Relaxed surfaces of K3V2Cr2F13 (I4/mmm)

Miller indices refer to the conventional cell with roughly a = 4.0 Å, c = 32.3 Å. A slab's termination, or an adsorbate's site, needn't be the most stable one. Unless it was free, the lattice is the bulk crystal's, which may come from another functional.

A (001) slab (2 Cr, 13 F, 3 K and 2 V atoms), relaxed in r2SCAN:
20
Lattice="4.0207 0 0 0 4.0207 0 0 0 31.4997" pbc="T T F"
F 0 0 7.794
Cr 0 0 9.526
F 2.01 0 9.782
F 0 2.01 9.782
K 2.01 2.01 11.548
F 0 0 11.624
V 0 0 13.671
F 2.01 0 13.723
F 0 2.01 13.723
F 0 0 15.75
K 2.01 2.01 15.75
V 0 0 17.828
F 2.01 0 17.776
F 0 2.01 17.776
F 0 0 19.876
K 2.01 2.01 19.952
F 2.01 0 21.718
F 0 2.01 21.718
Cr 0 0 21.974
F 0 0 23.706

A (001) slab (2 Cr, 13 F, 3 K and 2 V atoms, net moment 0.2 μB), relaxed in r2SCAN with the first 8 atoms held:
20
Lattice="4.0207 0 0 0 4.0207 0 0 0 29.3755" pbc="T T F"
V 0 0 11.936
F 2.01 0 11.879
F 0 2.01 11.879
F 0 0 13.983
K 2.01 2.01 14.065
F 2.01 0 15.784
F 0 2.01 15.784
Cr 0 0 16.069
V 0 0 7.832
F 2.01 0 7.787
F 0 2.01 7.787
K 2.01 2.01 9.825
F 0 0 9.853
F 0 0 17.821
F 2.01 2.01 17.76
Cr 2.01 2.01 19.531
F 2.01 0 19.765
F 0 2.01 19.765
K 0 0 21.475
F 2.01 2.01 21.529

A (114) slab (8 Cr, 52 F, 12 K and 8 V atoms, net moment 0.4 μB), relaxed in r2SCAN with the first 28 atoms held:
80
Lattice="5.6861 0 0 2.8431 16.8502 0 0 0 26.2705" pbc="T T F"
F 2.843 2.923 11.192
K 5.686 3.001 11.22
F 1.422 0.463 11.82
F 4.265 0.463 11.82
F 4.265 8.874 11.815
F 7.108 8.874 11.815
V 2.843 12.975 11.775
Cr 2.843 4.887 11.896
F 2.843 6.543 12.49
F 5.686 6.47 12.463
F 2.843 14.931 12.476
K 5.686 14.931 12.476
F 1.422 4.139 13.138
F 4.265 4.139 13.138
Cr 5.686 8.125 13.057
F 4.265 12.549 13.133
F 7.108 12.549 13.133
V 5.686 0.037 13.178
K 2.843 10.012 13.733
F 5.686 10.089 13.761
K 2.843 2.041 13.896
F 5.686 1.964 13.868
F 1.422 7.914 14.491
F 4.265 7.914 14.491
V 5.686 12.016 14.451
F 4.265 16.354 14.497
F 7.108 16.354 14.497
Cr 5.686 3.928 14.572
F 1.362 3.324 7.167
F 4.279 3.543 7.606
V 5.686 2.502 8.032
K 2.681 5.517 8.133
K 2.887 11.688 8.084
F 3.987 14.278 8.053
F 5.966 12.305 8.251
F 5.797 6.357 8.539
F 4.388 1.387 9.138
V 5.58 13.969 9.071
F 1.296 1.524 9.182
F 1.634 9.469 9.184
F 4.204 9.837 9.26
K 2.86 15.964 9.713
F 5.648 15.888 9.808
F 3.588 7.412 9.893
F 7.212 13.604 10.31
V 2.845 1.031 10.419
Cr 5.539 6.551 10.354
Cr 2.955 9.126 10.419
F 4.165 4.988 10.552
F 1.44 5.278 10.604
F 4.451 13.454 10.617
K 5.808 10.994 10.766
F 2.784 11.034 11.095
F 5.708 14.021 15.099
F 5.692 5.59 15.312
K 2.899 14.071 15.426
F 7.291 11.65 15.635
F 2.856 5.553 15.679
F 1.414 3.287 15.802
F 4.286 3.289 15.826
Cr 2.84 7.446 15.814
V 5.713 15.911 15.876
F 4.37 11.592 15.958
F 2.873 0.85 16.23
F 2.822 9.353 16.277
K 5.708 9.341 16.462
Cr 2.837 4.031 16.966
F 4.383 15.433 17.109
F 7.077 15.391 17.086
K 0.21 1.18 17.192
F 1.419 7.31 17.154
F 4.261 7.334 17.166
V 2.752 11.198 17.189
Cr 5.673 6.002 17.508
F 1.418 4.787 17.987
F 4.238 4.788 18.01
F 2.77 2.596 18.068
F 3.138 12.826 18.071
F 6.848 10.894 18.218
K 5.785 13.369 18.225

A (101) slab (6 Cr, 39 F, 9 K and 6 V atoms, net moment 0.1 μB), relaxed in r2SCAN with the first 22 atoms held:
60
Lattice="4.0207 0 0 -2.0103 15.9887 0 0 0 27.2515" pbc="T T F"
F 0 1.247 11.494
K 2.01 3.415 11.769
F 0 5.12 11.985
F 2.01 7.071 12.232
Cr 2.01 8.816 12.453
F 0 9.099 12.489
F 2.01 10.886 12.716
V 2.01 12.916 12.973
F 0 12.973 12.98
F 2.01 14.978 13.234
F 2.01 0.994 13.488
V 0 1.051 13.495
F 0 3.081 13.753
F 2.01 4.868 13.979
Cr 0 5.151 14.015
F 0 6.896 14.236
F 2.01 8.846 14.484
K 0 10.551 14.7
F 2.01 12.72 14.974
K 0 14.725 15.229
F 0 0.741 15.483
K 2.01 2.91 15.758
F 2.011 8.823 6.168
Cr 2.01 10.273 7.294
F 0 10.312 7.464
K 2.01 7.028 7.938
F 0 5.367 8.159
F 2.01 11.645 8.707
F 0 13.645 8.893
V 2.01 13.61 8.971
F 2.01 15.601 9.169
V 0 1.59 9.508
F 2.01 1.563 9.481
F 0 7.275 9.82
F 0 3.504 10.008
F 2.01 5.342 10.003
Cr 0 5.466 10.012
K 0 10.767 10.358
F 2.01 9.242 10.639
F 2.01 13.334 10.961
K 0 15.257 11.192
F 0 4.626 15.871
Cr 2.01 8.598 16.486
F 0 8.696 16.537
F 2.01 10.568 16.467
F 2.01 6.808 16.694
F 0 12.598 16.927
V 2.01 12.498 17.008
F 2.01 14.56 17.04
F 2.01 0.426 17.375
V 0 0.522 17.518
F 0 2.423 17.574
F 2.011 4.417 17.881
Cr 0 4.619 17.916
F 2.01 8.802 18.349
F 2.011 12.581 18.923
K 0 7.734 19.276
F 2.01 15.963 19.306
K 0 14.225 19.358
F 0 5.316 19.637

A (110) slab (8 Cr, 52 F, 12 K and 8 V atoms), relaxed in r2SCAN:
80
Lattice="5.6861 0 0 -2.8431 15.8618 0 0 0 26.9322" pbc="T T F"
F 2.843 12.793 7.498
K 2.843 4.164 7.628
F 1.4 1.993 7.917
F 4.286 1.993 7.917
F 1.336 6.103 8.06
F 4.35 6.103 8.06
K 0 9.996 8.236
F 2.843 9.535 8.434
K 2.843 0.173 9.033
V 2.843 13.815 9.006
V 0 2.048 9.139
F 2.843 15.838 9.248
F 0 4.043 9.273
Cr 0 6.042 9.297
F 0 7.883 9.451
Cr 2.843 8.651 10.077
F -1.487 13.847 10.519
F 1.487 13.847 10.519
F 1.349 1.973 10.64
F 4.337 1.973 10.64
F 1.463 5.813 10.735
F 4.223 5.813 10.735
F -1.348 9.943 10.783
F 1.348 9.943 10.783
F 2.843 7.82 11.855
F 0 15.845 11.921
V 2.843 2.014 12.029
K 0 4.003 12.03
K 2.843 11.8 11.954
V 0 13.804 11.954
K 2.843 15.836 12.032
Cr 2.843 5.974 12.057
F 0 7.984 12.12
Cr 0 9.759 12.142
F 2.843 4.035 12.206
F 0 11.779 12.177
F 1.463 5.874 13.44
F 4.223 5.874 13.44
F -1.427 13.906 13.438
F 1.427 13.906 13.438
F 1.426 1.944 13.508
F 4.26 1.944 13.508
F -1.463 9.978 13.501
F 1.463 9.978 13.501
F 2.843 11.814 14.741
F 0 4.073 14.766
Cr 0 6.093 14.799
F 0 7.868 14.818
K 2.843 0.014 14.917
Cr 2.843 9.875 14.884
K 0 11.844 14.917
V 2.843 13.836 14.917
F 0 0.005 15.025
V 0 2.046 14.992
K 2.843 4.052 14.994
F 2.843 8.028 15.082
F 1.348 5.911 16.159
F 4.338 5.911 16.159
F -1.465 10.031 16.209
F 1.465 10.031 16.209
F -1.349 13.877 16.306
F 1.349 13.877 16.306
F 1.487 2.003 16.427
F 4.199 2.003 16.427
Cr 2.843 7.204 16.865
F 0 7.965 17.494
Cr 0 9.805 17.645
F 2.843 0.009 17.696
F 0 11.805 17.664
V 0 13.8 17.805
V 2.843 2.034 17.938
K 2.843 15.673 17.915
F 2.843 6.325 18.51
K 0 5.855 18.712
F -1.336 9.748 18.881
F 1.336 9.748 18.881
F -1.399 13.854 19.027
F 1.399 13.854 19.027
K 2.843 11.682 19.324
F 2.843 3.073 19.434
